Relaxed structures: C2/c SnNb2O6(100) on Fm-3m Ba2MgWO6(111)

2 cells of SnNb2O6(100) on 2 of Ba2MgWO6(111), with [001] along [1-10]; the film is strained by +2.9% and +1.4% in the plane and −1.3% along its normal. The learned potential PET-MAD placed the film on the substrate, for up to three pairs of terminations. DFT then relaxed up to 6 Å on each side of the interface, with the rest of the substrate held and the rest of the film rigid, and the same atoms of each slab alone.

The interface (16 Ba, 8 Mg, 24 Nb, 120 O, 12 Sn and 8 W atoms), relaxed in r2SCAN+rVV10:
188
Lattice="-2.8552 4.9454 0 -8.5656 -4.9454 0 0 0 57.6" pbc="T T F"
Mg -2.86 -1.651 7.182
O -2.859 0.101 7.744
Ba -11.287 0.075 7.828
O -7.217 2.425 7.802
O -4.197 2.421 7.75
Ba -5.851 -0.082 7.949
O -1.51 2.428 7.901
O -7.057 -2.514 7.961
O -8.562 0.088 7.962
W -2.816 1.67 8.914
W -5.747 -3.318 8.963
O -4.236 0.848 10.027
O -1.504 0.822 10.044
O -2.892 3.225 10.049
O -5.668 -1.701 10.109
Ba -8.557 -1.644 10.107
O -9.939 0.855 10.126
O -7.161 0.884 10.108
Ba -5.729 3.285 10.265
Mg -8.564 -4.945 11.316
Mg -5.711 0 11.302
Ba -5.71 -3.297 12.489
O -8.566 -3.224 12.54
O -9.93 -0.86 12.54
O -7.201 -0.86 12.54
O -4.22 -0.86 12.54
O -1.49 -0.861 12.54
Ba -2.855 1.649 12.489
O -5.71 1.721 12.54
W -8.566 -1.648 13.655
W -2.855 -1.648 13.655
O -9.93 -2.436 14.769
O -7.201 -2.436 14.769
O -4.22 -2.436 14.769
O -8.566 -0.072 14.769
O -2.855 -0.072 14.769
Ba -5.71 0 14.82
Ba 0 0 14.82
O -4.346 2.509 14.769
Mg -5.71 -3.297 15.986
Mg -2.855 1.649 15.986
O -7.201 -4.157 17.203
Ba -8.566 -1.648 17.151
O -5.71 -1.576 17.203
Ba -2.855 -1.648 17.151
O -7.075 0.788 17.203
O -4.346 0.788 17.203
O -1.365 0.788 17.203
O -2.855 3.369 17.203
W -5.71 0 18.317
W 0 0 18.317
O -8.566 -3.369 19.431
O -10.056 -0.788 19.431
O -7.075 -0.788 19.431
O -4.346 -0.788 19.431
O -1.365 -0.788 19.431
O -5.71 1.576 19.431
Ba -5.71 -3.297 19.483
Ba -2.855 1.649 19.483
Mg -2.852 -1.645 20.632
Mg -8.592 -1.667 20.67
Ba -5.699 0.002 21.808
Ba -0.036 -0.017 21.848
O -1.5 2.409 21.824
O -7.052 -2.467 21.878
O -4.355 -2.511 21.879
O -8.566 0.065 21.885
O -2.866 0.06 21.866
O -4.23 2.426 21.874
W -8.645 1.6 22.935
W -2.821 1.663 23.01
Ba -2.899 -1.673 23.95
O -1.436 0.876 24.039
O -2.78 3.249 24.015
O -7.058 -4.008 24.093
O -4.194 0.873 24.112
O -5.621 -1.739 24.226
O -7.189 0.853 24.152
Ba -8.798 -1.675 24.747
Mg -5.633 0.183 25.233
Sn -0.786 -0.359 25.924
Sn -5.43 -3.058 26.048
O -6.104 2.014 26.666
O -5.525 -0.954 26.831
O -10.313 -0.394 26.822
O -1.078 1.578 26.853
O -2.579 -0.426 28.007
O -7.942 -0.198 28.048
O -3.659 2.271 27.968
O -6.907 -2.884 28.135
Nb -2.04 1.56 28.44
Nb -5.646 2.723 28.372
Nb -6.348 -0.909 28.536
Nb -9.958 0.265 28.544
O -4.541 -2.131 29.242
O -9.789 -1.797 29.295
O -0.321 0.349 29.284
O -5.485 0.693 29.268
O -2.762 0.866 30.342
O -4.686 3.041 30.32
O -7.032 -1.583 30.379
O -8.968 0.576 30.361
Nb -1.028 -0.35 31.146
Nb -4.532 0.943 31.14
Nb -5.279 -2.782 31.159
Nb -8.841 -1.546 31.163
O -9.014 -3.3 31.606
O -10.805 -1.033 31.613
O -4.731 -0.827 31.606
O -6.522 1.44 31.613
O -6.195 -2.787 32.801
O -8.384 -0.742 32.802
O -1.913 -0.315 32.801
O -4.102 1.73 32.802
Sn -6.619 -0.755 34.029
Sn -9.903 0.603 34.021
Sn -2.337 1.718 34.029
Sn -5.62 3.076 34.021
O -7.467 -2.311 35.247
O -3.184 0.162 35.247
O -8.14 0.58 35.251
O -3.857 3.053 35.251
O -8.932 -4.275 36.439
O -4.649 -1.802 36.439
O -9.999 -1.598 36.435
O -5.716 0.875 36.435
Nb -8.378 -2.305 36.893
Nb -4.095 0.167 36.893
Nb -7.706 1.384 36.904
Nb -3.423 3.857 36.904
O -6.626 -3.483 37.71
O -2.344 -1.011 37.71
O -7.558 -0.722 37.718
O -3.275 1.75 37.718
O -9.106 -2.994 38.763
O -4.823 -0.521 38.763
O -6.74 1.669 38.757
O -2.457 4.141 38.757
Nb -7.352 -4.167 39.583
Nb -3.069 -1.694 39.583
Nb -6.595 -0.439 39.573
Nb -2.312 2.034 39.573
O -6.796 -2.197 40.034
O -8.587 0.07 40.041
O -2.513 0.275 40.034
O -4.304 2.542 40.041
O -8.259 -4.157 41.229
O -3.977 -1.685 41.229
O -6.166 0.36 41.23
O -1.883 2.833 41.23
Sn -7.685 1.706 42.449
Sn -3.402 4.178 42.449
Sn -8.684 -2.125 42.457
Sn -4.401 0.348 42.457
O -5.248 -1.208 43.675
O -10.204 -0.79 43.679
O -0.966 1.264 43.675
O -5.921 1.683 43.679
O -6.714 -3.172 44.867
O -2.431 -0.699 44.867
O -7.78 -0.495 44.863
O -3.497 1.978 44.863
Nb -6.159 -1.203 45.322
Nb -9.77 0.014 45.333
Nb -1.876 1.27 45.322
Nb -5.487 2.487 45.333
O -9.649 -2.094 46.129
O -5.367 0.379 46.129
O -4.382 -2.337 46.193
O -0.1 0.136 46.193
O -6.908 -1.97 47.161
O -8.77 0.257 47.201
O -2.625 0.503 47.161
O -4.487 2.73 47.201
Nb -8.627 -1.729 48.02
Nb -4.344 0.744 48.02
Nb -7.971 1.848 48.052
Nb -3.688 4.32 48.052
O -10.594 -1.231 48.525
O -6.311 1.242 48.525
O -9.072 -3.492 48.597
O -4.789 -1.02 48.597
O -7.947 -1.066 49.576
O -3.664 1.406 49.576
O -5.955 -3.059 49.676
O -1.673 -0.586 49.676
Sn -6.042 -1.105 50.442
Sn -1.759 1.368 50.442

The strained slab of C2/c SnNb2O6(100) alone (24 Nb, 72 O and 12 Sn atoms), relaxed in r2SCAN+rVV10:
108
Lattice="-2.8552 4.9454 0 -8.5656 -4.9454 0 0 0 38.4" pbc="T T F"
Sn -5.389 -2.941 7.026
Sn -1.107 -0.468 7.027
O -5.465 -0.985 7.787
O -1.183 1.488 7.787
O -10.613 -0.491 7.868
O -6.331 1.982 7.868
O -6.656 -3.002 8.852
O -2.374 -0.53 8.852
O -7.975 -0.295 8.91
O -3.692 2.177 8.91
Nb -6.323 -0.924 9.403
Nb -9.945 0.172 9.429
Nb -2.04 1.549 9.403
Nb -5.662 2.645 9.429
O -9.796 -1.806 10.242
O -5.513 0.667 10.242
O -4.528 -2.061 10.284
O -0.245 0.412 10.284
O -7.045 -1.68 11.248
O -2.762 0.793 11.248
O -8.924 0.545 11.316
O -4.641 3.017 11.316
Nb -5.282 -2.82 12.11
Nb -8.809 -1.552 12.123
Nb -1 -0.347 12.11
Nb -4.526 0.92 12.123
O -8.996 -3.308 12.572
O -10.787 -1.041 12.579
O -4.713 -0.835 12.572
O -6.504 1.432 12.579
O -6.177 -2.795 13.768
O -8.366 -0.75 13.769
O -1.894 -0.322 13.768
O -4.083 1.723 13.769
Sn -6.601 -0.763 14.995
Sn -9.885 0.595 14.987
Sn -2.318 1.71 14.995
Sn -5.602 3.068 14.987
O -7.449 -2.319 16.213
O -3.166 0.154 16.213
O -8.122 0.572 16.217
O -3.839 3.045 16.217
O -8.914 -4.282 17.405
O -4.631 -1.81 17.405
O -9.98 -1.605 17.401
O -5.698 0.867 17.401
Nb -8.359 -2.313 17.86
Nb -4.077 0.16 17.86
Nb -7.687 1.376 17.871
Nb -3.404 3.849 17.871
O -6.608 -3.491 18.676
O -2.325 -1.018 18.676
O -7.539 -0.73 18.685
O -3.257 1.743 18.685
O -9.088 -3.001 19.729
O -4.805 -0.529 19.729
O -6.721 1.661 19.724
O -2.438 4.134 19.724
Nb -7.334 -4.174 20.549
Nb -3.051 -1.702 20.549
Nb -6.577 -0.446 20.54
Nb -2.294 2.027 20.54
O -6.777 -2.205 21
O -8.568 0.062 21.007
O -2.494 0.268 21
O -4.285 2.535 21.007
O -8.241 -4.165 22.196
O -3.958 -1.692 22.196
O -6.147 0.353 22.197
O -1.865 2.825 22.197
Sn -8.665 -2.133 23.423
Sn -4.382 0.34 23.423
Sn -7.666 1.698 23.415
Sn -3.384 4.171 23.415
O -5.23 -1.216 24.641
O -10.186 -0.798 24.645
O -0.947 1.257 24.641
O -5.903 1.675 24.645
O -6.695 -3.18 25.833
O -2.412 -0.707 25.833
O -7.762 -0.502 25.829
O -3.479 1.97 25.829
Nb -6.141 -1.21 26.288
Nb -9.752 0.007 26.299
Nb -1.858 1.263 26.288
Nb -5.469 2.479 26.299
O -9.631 -2.101 27.096
O -5.348 0.371 27.096
O -4.364 -2.345 27.159
O -0.081 0.128 27.159
O -6.889 -1.977 28.127
O -2.607 0.496 28.127
O -8.752 0.249 28.167
O -4.469 2.722 28.167
Nb -8.608 -1.737 28.987
Nb -4.325 0.736 28.987
Nb -7.952 1.84 29.018
Nb -3.669 4.313 29.018
O -10.576 -1.238 29.491
O -6.293 1.234 29.491
O -9.054 -3.5 29.564
O -4.771 -1.027 29.564
O -7.929 -1.074 30.542
O -3.646 1.399 30.542
O -5.937 -3.066 30.642
O -1.654 -0.594 30.642
Sn -6.023 -1.112 31.408
Sn -1.74 1.36 31.408
